Tetragonal Ti2ZnN2 from first principles

This crystal was derived from Ti2HgN2 (P4mm; itself a randomly generated crystal) by replacing Hg by Zn.

Method
ABINIT relaxed the cell in PBE, with SPMS norm-conserving pseudopotentials, a 35 Ha cutoff and 0.1 eV Gaussian smearing. A copy was also relaxed with the machine-learned potential PET-OMAD-S and RPBE (VASP).

Computing times, on virtual CPUs of a shared server
Method | k-points | One run
PBE (ABINIT) | 10×10×7 | 2.6 min on 8 CPUs
RPBE (VASP) | 10×10×7 | not given
PET-OMAD-S | n/a | under 1 s on 1 CPU
One run is the wall time to compute the 5-atom cell from scratch, at fixed geometry with those k-points, plus any analysis of its bands, orbitals and charges, which differs between methods.

A machine-learned potential finds that this structure, once disturbed, distorts and gains at least 52 meV per atom. The density of states is a broadened average over interpolated bands, and can be 20% or more from the value at the Fermi level itself. The k-mesh alone can make changes of about 3% in the density of states, so its trend here is hardly resolved.

Structure
The crystal is tetragonal (P4mm). Its primitive cell in fractional coordinates:
a, b, c = 3.922, 3.922, 4.942 Å; α, β, γ = 90°, 90°, 90°
N 0 0 0.9389
N 0.5 0.5 0.7406
Ti 0.5 0 0.8738
Ti 0 0.5 0.8738
Zn 0.5 0.5 0.3349

Stability
At 0 K, local-orbital PBE in the program CP2K finds no imaginary vibration at the zone centre.

Properties
Property | PBE | PET-OMAD-S | RPBE
Formation energy (eV/atom) | −0.828 | −0.933 | −0.706
Volume per atom (Å³) | 15.20 | 14.51 | 15.69
Bulk modulus (GPa) | n/a | 105 | n/a
Density of states at E_F (states/eV per atom) | 0.51 | n/a | 0.53
Highest phonon at Γ (cm⁻¹) | n/a | 655 | n/a

It has no band gap in PBE, and the states at the Fermi level are mainly Ti d and Zn p.